Relaxed structures: P-4m2 Ga2AsP(001) [zincblende (100)] on Fd-3m C(100)

2 cells of Ga2AsP(001) on 5 of C(100), with [110] along [01-3]; the film is strained by +1.7% and +1.7% in the plane and −1.4% along its normal. The learned potential PET-MAD placed the film on the substrate, for up to three pairs of terminations. DFT then relaxed up to 6 Å on each side of the interface, with the rest of the substrate held and the rest of the film rigid, and the same atoms of each slab alone.

The strained slab of P-4m2 Ga2AsP(001) [zincblende (100)] alone (8 As, 16 Ga and 8 P atoms), relaxed in r2SCAN+rVV10:
32
Lattice="2.5165 5.0329 0 -5.0329 2.5165 0 0 0 33.6" pbc="T T F"
Ga 0.891 2.311 6.95
P -3.449 2.755 7.099
P 0.201 4.385 7.099
Ga -1.624 3.57 8.512
Ga 2.151 4.827 8.512
As -1.002 1.68 9.949
As -2.244 5.46 9.95
Ga 0.894 2.312 11.357
Ga -0.364 6.086 11.368
P -3.508 2.941 12.681
P 0.266 4.199 12.681
Ga -1.621 3.57 14.004
Ga 2.154 4.829 14.004
As -0.992 1.683 15.423
As -2.25 5.458 15.423
Ga 0.895 2.312 16.841
Ga -0.363 6.087 16.841
P -3.508 2.941 18.164
P 0.266 4.199 18.164
Ga -1.621 3.57 19.487
Ga 2.154 4.829 19.487
As -0.992 1.683 20.905
As -2.25 5.458 20.905
Ga 0.895 2.312 22.324
Ga -0.363 6.087 22.324
P -3.508 2.936 23.636
P 0.264 4.203 23.637
Ga -1.621 3.567 24.994
Ga 2.153 4.826 24.994
As -0.709 1.774 26.502
As -2.529 5.362 26.501
Ga -0.36 6.084 26.595

The strained slab of P-4m2 Ga2AsP(001) [zincblende (100)] alone (8 As, 16 Ga and 8 P atoms), relaxed in r2SCAN+rVV10:
32
Lattice="2.5165 5.0329 0 -5.0329 2.5165 0 0 0 33.6" pbc="T T F"
Ga -3.167 5.66 6.958
As -2.445 3.495 7.103
As 1.145 5.308 7.102
Ga -4.425 3.142 8.624
Ga -0.649 4.401 8.623
P -0.018 2.514 9.964
P -1.28 6.287 9.964
Ga -1.907 1.883 11.279
Ga -3.165 5.658 11.283
As -2.535 3.771 12.693
As 1.24 5.029 12.693
Ga -4.422 3.142 14.112
Ga -0.648 4.4 14.112
P -0.018 2.513 15.434
P -1.277 6.287 15.434
Ga -1.906 1.884 16.757
Ga -3.164 5.658 16.757
As -2.535 3.771 18.176
As 1.24 5.029 18.176
Ga -4.422 3.142 19.595
Ga -0.648 4.4 19.595
P -0.018 2.513 20.917
P -1.277 6.287 20.917
Ga -1.906 1.884 22.24
Ga -3.164 5.658 22.24
As -2.532 3.767 23.641
As 1.236 5.031 23.642
Ga -4.422 3.14 25.083
Ga -0.648 4.394 25.087
P -0.206 2.446 26.495
P -1.088 6.351 26.491
Ga -3.163 5.656 26.591
